Relaxed structures: F-43m SiC(111)A on P63mc AlN(0001)B

4 cells of SiC(111)A on 4 of AlN(0001)B, with [1-10] along [11-20]; the film is strained by +0.8% and +0.8% in the plane and −0.1% along its normal. The learned potential PET-MAD placed the film on the substrate, for up to three pairs of terminations. DFT then relaxed up to 6 Å on each side of the interface, with the rest of the substrate held and the rest of the film rigid, and the same atoms of each slab alone.

The interface (36 Al, 36 C, 36 N and 36 Si atoms), relaxed in r2SCAN+rVV10:
144
Lattice="6.2031 0 0 3.1016 5.3721 0 0 0 57.6" pbc="T T F"
Al 1.517 0.88 7.037
Al 4.677 0.877 7.035
Al 3.097 3.615 7.036
N 6.198 1.747 7.29
N 3.099 1.79 7.258
N 4.606 4.501 7.292
N 7.786 4.497 7.29
Al 6.202 1.835 9.147
Al 4.692 4.454 9.147
Al 7.715 4.454 9.146
Al 3.101 1.791 9.269
N 1.55 0.896 9.759
N 4.652 0.895 9.76
N 3.101 3.581 9.759
N 6.204 3.58 9.806
Al 1.551 0.895 11.67
Al 4.652 0.895 11.67
Al 3.102 3.581 11.67
Al 6.203 3.581 11.67
N 3.102 1.791 12.259
N 6.203 1.791 12.259
N 4.652 4.477 12.259
N 7.754 4.477 12.259
Al 3.102 1.791 14.156
Al 6.203 1.791 14.156
Al 4.652 4.477 14.156
Al 7.754 4.477 14.156
N 1.551 0.895 14.745
N 4.652 0.895 14.745
N 3.102 3.581 14.745
N 6.203 3.581 14.745
Al 1.551 0.895 16.642
Al 4.652 0.895 16.642
Al 3.102 3.581 16.642
Al 6.203 3.581 16.642
N 3.102 1.791 17.23
N 6.203 1.791 17.23
N 4.652 4.477 17.23
N 7.754 4.477 17.23
Al 3.102 1.791 19.128
Al 6.203 1.791 19.128
Al 4.652 4.477 19.128
Al 7.754 4.477 19.128
N 1.551 0.895 19.716
N 4.652 0.895 19.716
N 3.102 3.581 19.716
N 6.203 3.581 19.716
Al 1.551 0.895 21.614
Al 4.652 0.895 21.614
Al 3.102 3.581 21.614
Al 6.203 3.581 21.614
N 3.102 1.791 22.202
N 6.203 1.791 22.202
N 4.652 4.477 22.202
N 7.754 4.477 22.202
Al 3.101 1.79 24.102
Al 6.203 1.789 24.087
Al 4.651 4.477 24.087
Al 7.755 4.477 24.087
N 1.542 0.89 24.693
N 4.661 0.89 24.693
N 3.101 3.591 24.693
N 6.203 3.581 24.714
Al 1.557 0.899 26.58
Al 4.646 0.899 26.58
Al 3.101 3.573 26.58
Al 6.203 3.581 26.604
N 3.101 1.79 27.094
N 6.203 1.786 27.205
N 4.649 4.478 27.205
N 7.757 4.478 27.205
Al 3.101 1.79 29.002
Si 6.203 1.764 29.028
Si 4.63 4.488 29.028
Si 7.776 4.488 29.028
C 1.501 0.866 29.601
C 4.701 0.866 29.601
C 3.101 3.637 29.601
C 6.203 3.58 29.573
Si 1.541 0.889 31.481
Si 4.661 0.889 31.481
Si 3.101 3.591 31.481
Si 6.203 3.58 31.489
C 1.55 2.685 32.096
C 4.652 2.685 32.096
C 3.101 5.371 32.128
C 6.202 5.371 32.095
Si 1.55 2.685 33.992
Si 4.652 2.685 33.992
Si 3.101 5.371 34.001
Si 6.202 5.371 33.992
C 3.101 1.79 34.613
C 6.202 1.79 34.613
C 4.651 4.476 34.613
C 7.753 4.476 34.613
Si 3.101 1.789 36.5
Si 6.203 1.789 36.5
Si 4.652 4.475 36.5
Si 7.753 4.475 36.5
C 1.55 0.894 37.122
C 4.651 0.894 37.122
C 3.101 3.58 37.122
C 6.202 3.58 37.122
Si 1.55 0.894 39.009
Si 4.652 0.894 39.009
Si 3.101 3.58 39.009
Si 6.202 3.58 39.009
C 1.55 2.685 39.632
C 4.651 2.685 39.632
C 3.101 5.371 39.632
C 6.202 5.371 39.632
Si 1.55 2.684 41.519
Si 4.652 2.684 41.519
Si 3.101 5.371 41.519
Si 6.203 5.371 41.519
C 3.101 1.79 42.141
C 6.202 1.79 42.141
C 4.651 4.476 42.141
C 7.753 4.476 42.141
Si 3.101 1.789 44.028
Si 6.203 1.789 44.028
Si 4.652 4.475 44.028
Si 7.753 4.475 44.028
C 1.55 0.894 44.651
C 4.651 0.894 44.651
C 3.101 3.58 44.651
C 6.202 3.58 44.651
Si 1.559 0.888 46.546
Si 4.639 0.89 46.547
Si 3.099 3.581 46.515
Si 6.202 3.593 46.546
C 1.558 2.69 47.107
C 4.64 2.692 47.106
C 3.099 5.361 47.105
C 6.201 5.371 47.281
Si 6.199 0.101 48.983
Si 4.737 2.633 48.982
Si 7.66 2.631 48.983
Si 6.199 5.369 49.328
C 6.198 1.789 49.531
C 3.097 1.901 49.677
C 4.548 4.418 49.676
C 7.85 4.417 49.674
Si 3.099 3.58 50.577

The strained slab of F-43m SiC(111)A alone (36 C and 36 Si atoms), relaxed in r2SCAN+rVV10:
72
Lattice="6.2031 0 0 3.1016 5.3721 0 0 0 34.56" pbc="T T F"
Si 4.601 4.502 6.65
Si 7.802 4.501 6.649
Si 6.203 1.728 6.65
C 1.534 0.882 6.899
C 4.667 0.882 6.898
C 3.1 3.594 6.897
C 6.202 3.577 6.92
Si 1.565 0.9 8.782
Si 4.637 0.899 8.782
Si 3.1 3.56 8.782
Si 6.202 3.577 8.882
C 1.551 2.681 9.435
C 4.65 2.681 9.434
C 6.202 5.369 9.435
C 3.101 5.368 9.454
Si 1.551 2.682 11.334
Si 4.651 2.681 11.333
Si 3.101 5.368 11.317
Si 6.202 5.369 11.334
C 3.101 1.786 11.95
C 6.202 1.786 11.95
C 4.652 4.473 11.95
C 7.753 4.473 11.95
Si 3.101 1.786 13.837
Si 6.203 1.786 13.837
Si 4.652 4.472 13.837
Si 7.753 4.472 13.837
C 1.55 0.891 14.459
C 4.652 0.891 14.459
C 3.101 3.577 14.459
C 6.202 3.577 14.459
Si 1.55 0.891 16.346
Si 4.652 0.891 16.346
Si 3.101 3.577 16.346
Si 6.203 3.577 16.346
C 1.55 2.682 16.969
C 4.652 2.682 16.969
C 3.101 5.368 16.969
C 6.202 5.368 16.969
Si 1.55 2.682 18.856
Si 4.652 2.682 18.856
Si 3.101 5.368 18.856
Si 6.203 5.368 18.856
C 3.101 1.786 19.478
C 6.202 1.786 19.478
C 4.652 4.473 19.478
C 7.753 4.473 19.478
Si 3.101 1.786 21.365
Si 6.203 1.786 21.365
Si 4.652 4.472 21.365
Si 7.753 4.472 21.365
C 1.55 0.891 21.988
C 4.652 0.891 21.988
C 3.101 3.577 21.988
C 6.202 3.577 21.988
Si 1.559 0.885 23.884
Si 4.64 0.887 23.884
Si 3.099 3.578 23.852
Si 6.202 3.59 23.883
C 1.558 2.687 24.444
C 4.64 2.689 24.444
C 3.099 5.357 24.442
C 6.201 5.368 24.618
Si 6.199 0.098 26.32
Si 4.737 2.63 26.319
Si 7.661 2.628 26.32
Si 6.199 5.366 26.665
C 6.198 1.786 26.868
C 3.097 1.898 27.014
C 4.548 4.415 27.013
C 7.85 4.413 27.011
Si 3.099 3.577 27.914

The interface (36 Al, 36 C, 36 N and 36 Si atoms), relaxed in r2SCAN+rVV10:
144
Lattice="6.2031 0 0 3.1016 5.3721 0 0 0 57.6" pbc="T T F"
N 3.1 5.369 6.74
Al 1.361 0.788 7.824
Al 4.839 0.787 7.822
Al 3.099 3.798 7.824
N 3.099 1.789 8.188
Al 6.2 3.582 8.45
N 6.2 1.818 8.656
N 4.672 4.463 8.659
N 7.728 4.463 8.658
Al 3.1 1.791 10.299
Al 6.202 1.767 10.523
Al 4.63 4.489 10.525
Al 7.775 4.49 10.524
N 1.576 0.911 11.048
N 4.624 0.911 11.048
N 3.1 3.551 11.049
N 6.202 3.581 11.066
Al 1.551 0.895 12.951
Al 4.652 0.895 12.951
Al 3.102 3.581 12.951
Al 6.203 3.581 12.951
N 3.102 1.791 13.54
N 6.203 1.791 13.54
N 4.652 4.477 13.54
N 7.754 4.477 13.54
Al 3.102 1.791 15.437
Al 6.203 1.791 15.437
Al 4.652 4.477 15.437
Al 7.754 4.477 15.437
N 1.551 0.895 16.026
N 4.652 0.895 16.026
N 3.102 3.581 16.026
N 6.203 3.581 16.026
Al 1.551 0.895 17.923
Al 4.652 0.895 17.923
Al 3.102 3.581 17.923
Al 6.203 3.581 17.923
N 3.102 1.791 18.512
N 6.203 1.791 18.512
N 4.652 4.477 18.512
N 7.754 4.477 18.512
Al 3.102 1.791 20.409
Al 6.203 1.791 20.409
Al 4.652 4.477 20.409
Al 7.754 4.477 20.409
N 1.551 0.895 20.998
N 4.652 0.895 20.998
N 3.102 3.581 20.998
N 6.203 3.581 20.998
Al 1.551 0.895 22.895
Al 4.652 0.895 22.895
Al 3.102 3.581 22.895
Al 6.203 3.581 22.895
N 3.099 1.789 23.491
N 6.206 1.789 23.491
N 4.652 4.48 23.491
N 7.754 4.477 23.506
Al 3.104 1.792 25.376
Al 6.201 1.792 25.376
Al 4.652 4.474 25.376
Al 7.754 4.476 25.412
N 1.551 0.895 26.012
N 4.652 0.913 25.977
N 3.118 3.572 25.977
N 6.187 3.572 25.977
Al 1.551 0.895 27.899
Al 4.653 0.884 27.868
Al 3.093 3.586 27.868
Al 6.212 3.586 27.868
N 3.11 1.795 28.519
N 6.195 1.795 28.519
N 4.652 4.466 28.519
C 7.754 4.476 28.493
Si 3.111 1.795 30.308
Si 6.194 1.795 30.309
Si 4.652 4.465 30.309
Si 7.754 4.476 30.288
C 1.551 0.895 30.895
C 4.652 0.903 30.929
C 3.108 3.576 30.929
C 6.196 3.577 30.929
Si 1.55 0.894 32.811
Si 4.652 0.899 32.818
Si 3.106 3.578 32.818
Si 6.198 3.578 32.819
C 1.55 2.684 33.427
C 4.652 2.685 33.443
C 3.102 5.371 33.428
C 6.202 5.371 33.427
Si 1.55 2.684 35.326
Si 4.652 2.684 35.326
Si 3.101 5.37 35.326
Si 6.203 5.37 35.326
C 3.101 1.79 35.948
C 6.202 1.79 35.948
C 4.652 4.475 35.948
C 7.753 4.475 35.948
Si 3.101 1.789 37.835
Si 6.203 1.789 37.835
Si 4.652 4.475 37.835
Si 7.753 4.475 37.835
C 1.55 0.894 38.458
C 4.652 0.894 38.458
C 3.101 3.58 38.458
C 6.202 3.58 38.458
Si 1.55 0.894 40.344
Si 4.652 0.894 40.344
Si 3.101 3.58 40.344
Si 6.203 3.58 40.344
C 1.55 2.685 40.967
C 4.652 2.685 40.967
C 3.101 5.371 40.967
C 6.202 5.371 40.967
Si 1.55 2.684 42.854
Si 4.652 2.684 42.854
Si 3.101 5.37 42.854
Si 6.203 5.37 42.854
C 3.101 1.79 43.477
C 6.202 1.79 43.477
C 4.652 4.475 43.477
C 7.753 4.475 43.477
Si 3.101 1.789 45.363
Si 6.203 1.789 45.363
Si 4.652 4.475 45.363
Si 7.753 4.475 45.363
C 1.55 0.894 45.986
C 4.652 0.894 45.986
C 3.101 3.58 45.986
C 6.202 3.58 45.986
Si 1.537 0.888 47.876
Si 4.663 0.888 47.877
Si 3.099 3.594 47.876
Si 6.202 3.581 47.868
C 3.099 0.023 48.477
C 1.569 2.673 48.479
C 4.629 2.674 48.477
C 9.303 5.371 48.473
Si 4.856 2.801 50.367
Si 7.549 2.795 50.373
Si 6.195 5.147 50.374
Si 9.299 5.367 50.447
C 6.198 1.756 50.882
C 4.621 4.488 50.877
C 7.772 4.488 50.874

The strained slab of F-43m SiC(111)A alone (36 C and 36 Si atoms), relaxed in r2SCAN+rVV10:
72
Lattice="6.2031 0 0 3.1016 5.3721 0 0 0 35.84" pbc="T T F"
C 3.103 5.368 7.052
Si 6.204 1.584 8.118
Si 4.479 4.573 8.116
Si 7.93 4.573 8.117
C 6.204 3.577 8.462
Si 3.102 1.786 8.675
C 1.572 0.902 8.943
C 4.632 0.902 8.942
C 3.103 3.553 8.942
Si 6.203 3.577 10.635
Si 1.552 0.891 10.799
Si 4.653 0.891 10.799
Si 3.102 3.575 10.8
C 4.669 2.69 11.373
C 7.738 2.691 11.373
C 6.204 5.349 11.372
C 3.102 5.367 11.396
Si 1.55 2.681 13.271
Si 4.652 2.681 13.271
Si 3.101 5.367 13.271
Si 6.203 5.367 13.271
C 3.101 1.786 13.893
C 6.203 1.786 13.893
C 4.652 4.472 13.893
C 7.753 4.472 13.893
Si 3.101 1.786 15.78
Si 6.203 1.786 15.78
Si 4.652 4.472 15.78
Si 7.754 4.472 15.78
C 1.55 0.891 16.403
C 4.652 0.891 16.403
C 3.101 3.577 16.403
C 6.203 3.577 16.403
Si 1.55 0.891 18.29
Si 4.652 0.891 18.29
Si 3.101 3.577 18.29
Si 6.203 3.577 18.29
C 1.55 2.682 18.912
C 4.652 2.682 18.912
C 3.101 5.368 18.912
C 6.203 5.368 18.912
Si 1.55 2.681 20.799
Si 4.652 2.681 20.799
Si 3.101 5.367 20.799
Si 6.203 5.367 20.799
C 3.101 1.786 21.422
C 6.203 1.786 21.422
C 4.652 4.472 21.422
C 7.753 4.472 21.422
Si 3.101 1.786 23.308
Si 6.203 1.786 23.308
Si 4.652 4.472 23.308
Si 7.754 4.472 23.308
C 1.55 0.891 23.931
C 4.652 0.891 23.931
C 3.101 3.577 23.931
C 6.203 3.577 23.931
Si 1.537 0.885 25.821
Si 4.663 0.885 25.822
Si 3.099 3.591 25.821
Si 6.202 3.578 25.813
C 3.099 0.02 26.422
C 1.569 2.67 26.424
C 4.63 2.671 26.422
C 3.1 5.368 26.418
Si 4.856 2.798 28.312
Si 7.549 2.792 28.318
Si 6.195 5.144 28.319
Si 9.299 5.364 28.392
C 6.198 1.753 28.827
C 4.621 4.485 28.822
C 7.772 4.485 28.819
